Relaxed surfaces of MnCo3Al2 (P4/mmm)

Miller indices refer to the conventional cell with roughly a = 2.9 Å, c = 8.5 Å. A slab's termination, or an adsorbate's site, needn't be the most stable one. Unless it was free, the lattice is the bulk crystal's, which may come from another functional.

A (110) slab with N2 added as an adsorbate (Al32Co48Mn16N2, net moment 6.5 μB), relaxed in RPBE with the first 48 atoms held:
98
Lattice="8.1948 0 0 0 17.1402 0 0 0 20.4261" pbc="T T F"
Al 2.049 2.862 5.826
Al 6.146 2.862 5.826
Al 2.049 5.721 5.804
Al 6.146 5.721 5.804
Al 2.049 11.419 5.804
Al 6.146 11.419 5.804
Al 2.049 14.279 5.826
Al 6.146 14.279 5.826
Mn 2.049 0 5.867
Mn 6.146 0 5.867
Mn 2.049 8.57 5.869
Mn 6.146 8.57 5.869
Co 0 1.462 5.98
Co 4.097 1.462 5.98
Co 0 4.292 5.955
Co 4.097 4.292 5.955
Co 0 7.117 5.985
Co 4.097 7.117 5.985
Co 0 10.023 5.985
Co 4.097 10.023 5.985
Co 0 12.849 5.955
Co 4.097 12.849 5.955
Co 0 15.678 5.98
Co 4.097 15.678 5.98
Mn 0 0 7.909
Mn 4.097 0 7.909
Co 2.049 1.406 7.948
Co 6.146 1.406 7.948
Co 2.049 4.286 7.948
Co 6.146 4.286 7.948
Co 2.049 7.163 7.945
Co 6.146 7.163 7.945
Mn 0 8.57 7.916
Mn 4.097 8.57 7.916
Co 2.049 9.977 7.945
Co 6.146 9.977 7.945
Co 2.049 12.854 7.948
Co 6.146 12.854 7.948
Co 2.049 15.734 7.948
Co 6.146 15.734 7.948
Al 0 2.854 7.954
Al 4.097 2.854 7.954
Al 0 5.716 7.954
Al 4.097 5.716 7.954
Al 0 11.424 7.954
Al 4.097 11.424 7.954
Al 0 14.286 7.954
Al 4.097 14.286 7.954
Mn 2.052 0 10.013
Mn 6.143 0 10.013
Co 0 1.382 10.004
Co 4.097 1.406 9.978
Al 2.045 2.852 9.97
Al 6.15 2.852 9.97
Co 0 4.286 9.973
Co 4.097 4.282 9.976
Al 2.049 5.716 9.973
Al 6.145 5.716 9.973
Co 0 7.159 9.984
Co 4.097 7.16 9.983
Mn 2.048 8.57 10.018
Mn 6.147 8.57 10.018
Co 0 9.981 9.984
Co 4.097 9.98 9.983
Al 2.049 11.424 9.973
Al 6.145 11.424 9.973
Co 0 12.854 9.973
Co 4.097 12.858 9.976
Al 2.045 14.288 9.97
Al 6.15 14.288 9.97
Co 4.097 15.735 9.978
Co 0 15.759 10.004
Co 2.034 1.456 11.942
Co 6.161 1.456 11.942
Co 2.049 7.107 11.949
Co 6.146 7.107 11.949
Co 2.049 10.034 11.949
Co 6.146 10.034 11.949
Co 2.034 15.684 11.942
Co 6.161 15.684 11.942
Co 2.05 4.282 11.968
Co 6.145 4.282 11.968
Co 2.05 12.858 11.968
Co 6.145 12.858 11.968
Mn 0 0 12.131
Mn 4.098 0 12.056
Al 0 2.867 12.085
Al 4.098 2.854 12.099
Al 0 5.714 12.126
Al 4.097 5.714 12.122
Mn 0 8.57 12.057
Mn 4.098 8.57 12.056
Al 0 11.426 12.126
Al 4.097 11.426 12.122
Al 0 14.273 12.085
Al 4.098 14.286 12.099
N 0.004 0 14.1
N 0.007 0 15.222

A (110) slab with N2 added as an adsorbate (Al32Co48Mn16N2, net moment 7.4 μB), relaxed in RPBE with the first 48 atoms held:
98
Lattice="8.1948 0 0 0 17.1402 0 0 0 20.4261" pbc="T T F"
Al 2.049 2.862 5.826
Al 6.146 2.862 5.826
Al 2.049 5.721 5.804
Al 6.146 5.721 5.804
Al 2.049 11.419 5.804
Al 6.146 11.419 5.804
Al 2.049 14.279 5.826
Al 6.146 14.279 5.826
Mn 2.049 0 5.867
Mn 6.146 0 5.867
Mn 2.049 8.57 5.869
Mn 6.146 8.57 5.869
Co 0 1.462 5.98
Co 4.097 1.462 5.98
Co 0 4.292 5.955
Co 4.097 4.292 5.955
Co 0 7.117 5.985
Co 4.097 7.117 5.985
Co 0 10.023 5.985
Co 4.097 10.023 5.985
Co 0 12.849 5.955
Co 4.097 12.849 5.955
Co 0 15.678 5.98
Co 4.097 15.678 5.98
Mn 0 0 7.909
Mn 4.097 0 7.909
Co 2.049 1.406 7.948
Co 6.146 1.406 7.948
Co 2.049 4.286 7.948
Co 6.146 4.286 7.948
Co 2.049 7.163 7.945
Co 6.146 7.163 7.945
Mn 0 8.57 7.916
Mn 4.097 8.57 7.916
Co 2.049 9.977 7.945
Co 6.146 9.977 7.945
Co 2.049 12.854 7.948
Co 6.146 12.854 7.948
Co 2.049 15.734 7.948
Co 6.146 15.734 7.948
Al 0 2.854 7.954
Al 4.097 2.854 7.954
Al 0 5.716 7.954
Al 4.097 5.716 7.954
Al 0 11.424 7.954
Al 4.097 11.424 7.954
Al 0 14.286 7.954
Al 4.097 14.286 7.954
Mn 2.049 0 9.985
Mn 6.146 0 10.025
Co 0 1.405 10.003
Co 4.097 1.406 10.003
Al 2.048 2.842 9.981
Al 6.146 2.863 9.956
Co 0.001 4.291 9.969
Co 4.095 4.291 9.969
Al 2.049 5.716 9.971
Al 6.146 5.72 9.969
Co 0.001 7.161 9.984
Co 4.096 7.161 9.984
Mn 2.049 8.57 10.02
Mn 6.146 8.57 10.017
Co 0.001 9.979 9.984
Co 4.096 9.979 9.984
Al 2.049 11.424 9.971
Al 6.146 11.42 9.969
Co 0.002 12.849 9.969
Co 4.096 12.849 9.969
Al 2.049 14.298 9.981
Al 6.146 14.278 9.956
Co 0 15.734 10.003
Co 4.098 15.735 10.003
Co 6.146 1.503 11.936
Co 2.049 7.103 11.947
Co 6.146 7.108 11.945
Co 2.049 10.037 11.947
Co 6.146 10.032 11.945
Co 6.147 15.637 11.936
Co 2.049 1.426 12.034
Co 2.048 4.274 11.964
Co 6.146 4.293 11.958
Co 6.147 12.848 11.959
Co 2.049 12.866 11.964
Co 2.049 15.715 12.034
Mn 4.204 -0.001 12.131
Mn 8.088 0.001 12.131
Al 4.104 2.882 12.085
Al 8.188 2.882 12.086
Al 0.001 5.715 12.128
Al 4.097 5.715 12.127
Mn 0 8.57 12.06
Mn 4.098 8.57 12.06
Al 0.001 11.425 12.128
Al 4.097 11.425 12.127
Al 4.104 14.257 12.084
Al 8.189 14.258 12.087
N 1.423 0.002 13.414
N 2.669 17.138 13.401
